Relaxed structures: Pnma NiSi(001) on Fm-3m CaSe(100)

8 cells of NiSi(001) on 8 of CaSe(100), with [120] along [011]; the film is strained by +3.4% and −0.3% in the plane and −1.5% along its normal. The learned potential PET-MAD placed the film on the substrate, for up to three pairs of terminations. DFT then relaxed up to 6 Å on each side of the interface, with the rest of the substrate held and the rest of the film rigid, and the same atoms of each slab alone.

The interface (56 Ca, 80 Ni, 56 Se and 80 Si atoms), relaxed in r2SCAN+rVV10:
272
Lattice="-8.3727 0 0 -4.1864 -16.7454 0 0 0 46.08" pbc="T T F"
Se -10.466 -14.653 6.855
Se -6.279 -14.653 6.855
Se -10.466 -10.467 6.855
Se -6.279 -10.467 6.855
Se -6.279 -6.28 6.855
Se -2.093 -6.28 6.855
Se -6.279 -2.094 6.855
Se -2.093 -2.094 6.855
Ca -8.372 -12.56 6.967
Ca -4.186 -12.56 6.967
Ca -8.372 -8.374 6.967
Ca -4.186 -8.374 6.967
Ca -8.372 -4.187 6.967
Ca -4.186 -4.187 6.967
Ca -4.186 -0.001 6.967
Ca 0.001 -0.001 6.967
Ca -10.466 -14.652 9.82
Ca -6.279 -14.652 9.82
Ca -10.466 -10.466 9.82
Ca -6.279 -10.466 9.82
Ca -6.279 -6.28 9.82
Ca -2.093 -6.28 9.82
Ca -6.279 -2.093 9.82
Ca -2.093 -2.093 9.82
Se -8.374 -12.56 9.862
Se -4.188 -12.56 9.862
Se -8.374 -8.373 9.862
Se -4.188 -8.373 9.862
Se -8.374 -4.187 9.862
Se -4.188 -4.187 9.862
Se -4.188 -0.001 9.862
Se -0.002 -0.001 9.862
Se -10.466 -14.652 12.8
Se -6.279 -14.652 12.8
Ca -8.373 -12.559 12.8
Ca -4.186 -12.559 12.8
Se -10.466 -10.466 12.8
Se -6.279 -10.466 12.8
Ca -8.373 -8.373 12.8
Ca -4.186 -8.373 12.8
Se -6.28 -6.279 12.8
Se -2.093 -6.279 12.8
Ca -8.373 -4.186 12.8
Ca -4.186 -4.186 12.8
Se -6.28 -2.093 12.8
Se -2.093 -2.093 12.8
Ca -4.186 0 12.8
Ca 0 0 12.8
Ca -10.466 -14.652 15.76
Ca -6.279 -14.652 15.76
Se -8.373 -12.559 15.76
Se -4.186 -12.559 15.76
Ca -10.466 -10.466 15.76
Ca -6.279 -10.466 15.76
Se -8.373 -8.373 15.76
Se -4.186 -8.373 15.76
Ca -6.28 -6.279 15.76
Ca -2.093 -6.279 15.76
Se -8.373 -4.186 15.76
Se -4.186 -4.186 15.76
Ca -6.28 -2.093 15.76
Ca -2.093 -2.093 15.76
Se -4.186 0 15.76
Se 0 0 15.76
Se -10.466 -14.652 18.72
Se -6.279 -14.652 18.72
Ca -8.373 -12.559 18.72
Ca -4.186 -12.559 18.72
Se -10.466 -10.466 18.72
Se -6.279 -10.466 18.72
Ca -8.373 -8.373 18.72
Ca -4.186 -8.373 18.72
Se -6.28 -6.279 18.72
Se -2.093 -6.279 18.72
Ca -8.373 -4.186 18.72
Ca -4.186 -4.186 18.72
Se -6.28 -2.093 18.72
Se -2.093 -2.093 18.72
Ca -4.186 0 18.72
Ca 0 0 18.72
Ca -6.228 -14.661 21.625
Ca -10.462 -10.474 21.573
Ca -6.289 -6.282 21.596
Ca -2.106 -2.12 21.633
Se -8.353 -0.019 21.639
Se -8.352 -16.73 21.707
Ca -10.465 -14.687 21.662
Se -8.358 -12.592 21.688
Se -4.144 -12.583 21.734
Ca -6.229 -10.481 21.703
Se -8.35 -8.397 21.691
Se -4.16 -8.355 21.676
Ca -2.05 -6.282 21.724
Se -8.353 -4.187 21.655
Se -4.178 -4.227 21.719
Ca -6.239 -2.109 21.695
Se -10.382 -10.44 24.429
Se -6.253 -6.188 24.475
Se -2.092 -2.125 24.474
Se -6.207 -14.669 24.607
Ca -8.304 -12.545 24.591
Se -6.18 -10.478 24.615
Ca -4.147 -8.38 24.627
Ca -8.381 -4.148 24.631
Ca -8.404 -0.181 24.55
Se -10.458 -14.756 24.665
Ca -8.283 -8.406 24.733
Se -6.263 -2.136 24.671
Se -1.987 -6.333 24.767
Ca -4.099 -4.183 24.812
Ca -4.152 -0.083 24.756
Ca -4.114 -12.495 25.007
Si -10.681 -10.373 26.807
Si -7.033 -6.33 26.764
Si -10.824 -15.823 26.912
Si -5.431 -14.732 26.925
Ni -6.414 -1.371 27.104
Ni -9.449 -6.199 27.211
Ni -4.493 -10.092 27.409
Si -1.406 -3.83 27.441
Ni -7.577 -14.373 27.539
Ni -10.009 -12.395 27.524
Si -7.763 -12.074 27.538
Ni -6.954 -8.441 27.489
Si -4.778 -7.76 27.538
Si -4.159 -1.711 27.463
Ni -4.519 -16.692 27.566
Ni -3.633 -3.889 27.765
Ni -7.695 -4.414 27.886
Ni -5.717 -12.685 28.001
Ni -2.638 -8.383 27.952
Ni -8.972 -16.406 28.062
Ni -11.893 -14.248 28.067
Ni -8.785 -10.204 28.077
Ni -5.395 -5.715 28.197
Si -8.172 -2.059 28.337
Ni -2.107 -1.884 28.316
Si -3.054 -5.989 28.398
Si -6.671 -16.35 28.46
Si -3.643 -11.997 28.524
Si -5.747 -3.469 28.519
Si -9.548 -14.244 28.631
Si -6.342 -10.215 28.608
Si -8.841 -7.974 28.585
Si -9.01 -5.536 29.45
Si -5.9 -1.106 29.456
Si -4.346 -15.763 29.641
Si -6.924 -13.81 29.635
Si -9.605 -11.678 29.65
Si -3.825 -9.557 29.559
Si -6.418 -7.417 29.553
Si -3.176 -3.175 29.857
Ni -4.134 -7.237 30.028
Ni -10.474 -15.582 30.146
Ni -7.32 -11.506 30.096
Ni -0.852 -3.218 30.051
Ni -3.614 -0.901 30.098
Ni -4.668 -13.462 30.177
Ni -9.937 -9.321 30.165
Ni -6.774 -5.075 30.169
Ni -2.548 -5.198 30.749
Ni -7.79 -0.963 30.734
Ni -6.261 -15.628 30.806
Ni -8.87 -13.551 30.838
Ni -3.149 -11.391 30.796
Ni -5.742 -9.339 30.807
Ni -8.332 -7.269 30.791
Ni -5.239 -2.98 30.781
Si -4.876 -5.428 31.34
Si -1.684 -1.301 31.294
Si -8.556 -15.9 31.378
Si -11.168 -13.784 31.392
Si -5.421 -11.697 31.394
Si -8.026 -9.632 31.368
Si -2.267 -7.511 31.367
Si -7.469 -3.332 31.425
Si -10.98 -16.338 32.297
Si -5.224 -14.245 32.297
Si -7.84 -12.152 32.297
Si -10.457 -10.058 32.297
Si -4.7 -7.965 32.297
Si -7.317 -5.872 32.297
Si -1.561 -3.779 32.297
Si -4.177 -1.686 32.297
Ni -4.901 -16.619 32.857
Ni -7.517 -14.525 32.857
Ni -10.133 -12.432 32.857
Ni -4.377 -10.339 32.857
Ni -6.994 -8.246 32.857
Ni -9.61 -6.153 32.857
Ni -3.854 -4.06 32.857
Ni -6.47 -1.966 32.857
Ni -9.086 -16.619 33.553
Ni -11.702 -14.526 33.553
Ni -5.946 -12.433 33.553
Ni -8.562 -10.339 33.553
Ni -2.806 -8.246 33.553
Ni -5.423 -6.153 33.553
Ni -8.039 -4.06 33.553
Ni -2.283 -1.967 33.553
Si -6.794 -16.339 34.112
Si -9.41 -14.246 34.112
Si -3.654 -12.153 34.112
Si -6.27 -10.059 34.112
Si -8.887 -7.966 34.112
Si -3.131 -5.873 34.112
Si -5.747 -3.78 34.112
Si -8.364 -1.687 34.112
Si -4.365 -15.894 35.026
Si -6.981 -13.801 35.026
Si -9.598 -11.708 35.026
Si -3.842 -9.615 35.026
Si -6.458 -7.522 35.026
Si -9.075 -5.428 35.026
Si -3.318 -3.335 35.026
Si -5.935 -1.242 35.026
Ni -10.451 -15.62 35.595
Ni -4.695 -13.526 35.595
Ni -7.312 -11.433 35.595
Ni -9.928 -9.34 35.595
Ni -4.172 -7.247 35.595
Ni -6.788 -5.154 35.595
Ni -1.032 -3.061 35.595
Ni -3.649 -0.967 35.595
Ni -6.246 -15.6 36.273
Ni -8.863 -13.506 36.273
Ni -3.106 -11.413 36.273
Ni -5.723 -9.32 36.273
Ni -8.339 -7.227 36.273
Ni -2.583 -5.134 36.273
Ni -5.2 -3.04 36.273
Ni -7.816 -0.947 36.273
Si -8.528 -15.854 36.779
Si -11.145 -13.761 36.779
Si -5.389 -11.668 36.779
Si -8.005 -9.575 36.779
Si -2.249 -7.482 36.779
Si -4.865 -5.388 36.779
Si -7.482 -3.295 36.779
Si -1.726 -1.202 36.779
Si -10.969 -16.326 37.813
Si -5.213 -14.233 37.813
Si -7.829 -12.139 37.813
Si -10.446 -10.046 37.813
Si -4.689 -7.953 37.813
Si -7.306 -5.86 37.813
Si -1.55 -3.767 37.813
Si -4.166 -1.673 37.813
Ni -4.858 -16.565 38.262
Ni -7.474 -14.472 38.262
Ni -10.091 -12.379 38.262
Ni -4.334 -10.286 38.262
Ni -6.951 -8.193 38.262
Ni -9.567 -6.1 38.262
Ni -3.811 -4.006 38.262
Ni -6.428 -1.913 38.262
Ni -9.016 -16.517 38.927
Ni -11.633 -14.424 38.927
Ni -5.877 -12.33 38.927
Ni -8.493 -10.237 38.927
Ni -2.737 -8.144 38.927
Ni -5.354 -6.051 38.927
Ni -7.97 -3.958 38.927
Ni -2.214 -1.865 38.927
Si -6.804 -16.368 39.277
Si -9.421 -14.275 39.277
Si -3.665 -12.182 39.277
Si -6.281 -10.089 39.277
Si -8.898 -7.996 39.277
Si -3.141 -5.902 39.277
Si -5.758 -3.809 39.277
Si -8.374 -1.716 39.277

The strained slab of Pnma NiSi(001) alone (80 Ni and 80 Si atoms), relaxed in r2SCAN+rVV10:
160
Lattice="-8.3727 0 0 -4.1864 -16.7454 0 0 0 25.6" pbc="T T F"
Si -5.428 -14.643 6.548
Si -10.659 -10.459 6.547
Si -7.525 -6.269 6.547
Si -4.383 -2.087 6.546
Si -10.777 -16.163 6.939
Si -7.632 -11.969 6.945
Si -4.501 -7.793 6.945
Si -1.357 -3.599 6.938
Ni -4.6 -16.663 7.196
Ni -7.552 -14.267 7.16
Ni -9.827 -12.476 7.198
Ni -4.412 -10.092 7.158
Ni -6.699 -8.289 7.194
Ni -9.649 -5.895 7.159
Ni -3.552 -4.104 7.196
Ni -6.507 -1.714 7.158
Ni -11.858 -14.336 7.708
Ni -5.648 -12.626 7.69
Ni -8.718 -10.146 7.708
Ni -2.514 -8.443 7.69
Ni -5.582 -5.964 7.707
Ni -7.746 -4.253 7.69
Ni -2.441 -1.775 7.707
Ni -4.605 -0.07 7.689
Si -6.662 -16.248 8.232
Si -9.486 -14.447 8.188
Si -3.517 -12.066 8.233
Si -6.343 -10.25 8.198
Si -8.758 -7.874 8.233
Si -3.209 -6.073 8.189
Si -5.614 -3.692 8.233
Si -8.44 -1.883 8.192
Si -4.293 -15.829 9.285
Si -6.859 -13.801 9.272
Si -9.524 -11.639 9.286
Si -3.722 -9.618 9.271
Si -6.388 -7.457 9.285
Si -8.954 -5.428 9.271
Si -3.246 -3.268 9.284
Si -5.815 -1.244 9.271
Ni -10.393 -15.686 9.791
Ni -4.608 -13.514 9.841
Ni -7.253 -11.499 9.791
Ni -9.843 -9.326 9.842
Ni -4.115 -7.314 9.791
Ni -6.702 -5.142 9.841
Ni -0.975 -3.126 9.791
Ni -3.563 -0.954 9.841
Ni -6.209 -15.651 10.493
Ni -8.823 -13.559 10.454
Ni -3.068 -11.465 10.494
Ni -5.685 -9.373 10.455
Ni -8.303 -7.277 10.493
Ni -2.545 -5.186 10.454
Ni -5.162 -3.092 10.493
Ni -7.777 -1 10.455
Si -8.5 -15.915 11.068
Si -11.098 -13.845 11.061
Si -5.36 -11.73 11.068
Si -7.96 -9.657 11.061
Si -2.222 -7.542 11.068
Si -4.819 -5.472 11.061
Si -7.454 -3.357 11.068
Si -1.68 -1.284 11.061
Si -10.934 -16.375 11.988
Si -5.178 -14.282 11.988
Si -7.794 -12.189 11.988
Si -10.411 -10.096 11.988
Si -4.654 -8.003 11.988
Si -7.271 -5.91 11.988
Si -1.515 -3.816 11.988
Si -4.131 -1.723 11.988
Ni -4.854 -16.656 12.549
Ni -7.471 -14.563 12.549
Ni -10.087 -12.47 12.549
Ni -4.331 -10.377 12.549
Ni -6.948 -8.283 12.549
Ni -9.564 -6.19 12.549
Ni -3.808 -4.097 12.549
Ni -6.424 -2.004 12.549
Ni -9.04 -16.657 13.244
Ni -11.656 -14.563 13.244
Ni -5.9 -12.47 13.244
Ni -8.517 -10.377 13.244
Ni -2.76 -8.284 13.244
Ni -5.377 -6.191 13.244
Ni -7.993 -4.097 13.244
Ni -2.237 -2.004 13.244
Si -6.748 -16.376 13.803
Si -9.364 -14.283 13.803
Si -3.608 -12.19 13.803
Si -6.224 -10.097 13.803
Si -8.841 -8.004 13.803
Si -3.085 -5.911 13.803
Si -5.701 -3.817 13.803
Si -8.318 -1.724 13.803
Si -4.319 -15.932 14.718
Si -6.935 -13.838 14.718
Si -9.552 -11.745 14.718
Si -3.796 -9.652 14.718
Si -6.412 -7.559 14.718
Si -9.028 -5.466 14.718
Si -3.272 -3.373 14.718
Si -5.889 -1.28 14.718
Ni -10.405 -15.657 15.287
Ni -4.649 -13.564 15.287
Ni -7.266 -11.471 15.287
Ni -9.882 -9.377 15.287
Ni -4.126 -7.284 15.287
Ni -6.742 -5.191 15.287
Ni -0.986 -3.098 15.287
Ni -3.603 -1.005 15.287
Ni -6.2 -15.637 15.965
Ni -8.816 -13.544 15.965
Ni -3.06 -11.451 15.965
Ni -5.677 -9.357 15.965
Ni -8.293 -7.264 15.965
Ni -2.537 -5.171 15.965
Ni -5.153 -3.078 15.965
Ni -7.77 -0.985 15.965
Si -8.482 -15.892 16.471
Si -11.099 -13.799 16.471
Si -5.343 -11.705 16.471
Si -7.959 -9.612 16.471
Si -2.203 -7.519 16.471
Si -4.819 -5.426 16.471
Si -7.436 -3.333 16.471
Si -1.68 -1.24 16.471
Si -10.923 -16.363 17.505
Si -5.167 -14.27 17.505
Si -7.783 -12.177 17.505
Si -10.4 -10.084 17.505
Si -4.643 -7.991 17.505
Si -7.26 -5.897 17.505
Si -1.504 -3.804 17.505
Si -4.12 -1.711 17.505
Ni -4.812 -16.603 17.954
Ni -7.428 -14.51 17.954
Ni -10.045 -12.416 17.954
Ni -4.288 -10.323 17.954
Ni -6.905 -8.23 17.954
Ni -9.521 -6.137 17.954
Ni -3.765 -4.044 17.954
Ni -6.382 -1.951 17.954
Ni -8.97 -16.554 18.619
Ni -11.587 -14.461 18.619
Ni -5.831 -12.368 18.619
Ni -8.447 -10.275 18.619
Ni -2.691 -8.181 18.619
Ni -5.308 -6.088 18.619
Ni -7.924 -3.995 18.619
Ni -2.168 -1.902 18.619
Si -6.758 -16.406 18.968
Si -9.375 -14.313 18.968
Si -3.619 -12.219 18.968
Si -6.235 -10.126 18.968
Si -8.852 -8.033 18.968
Si -3.095 -5.94 18.968
Si -5.712 -3.847 18.968
Si -8.328 -1.754 18.968
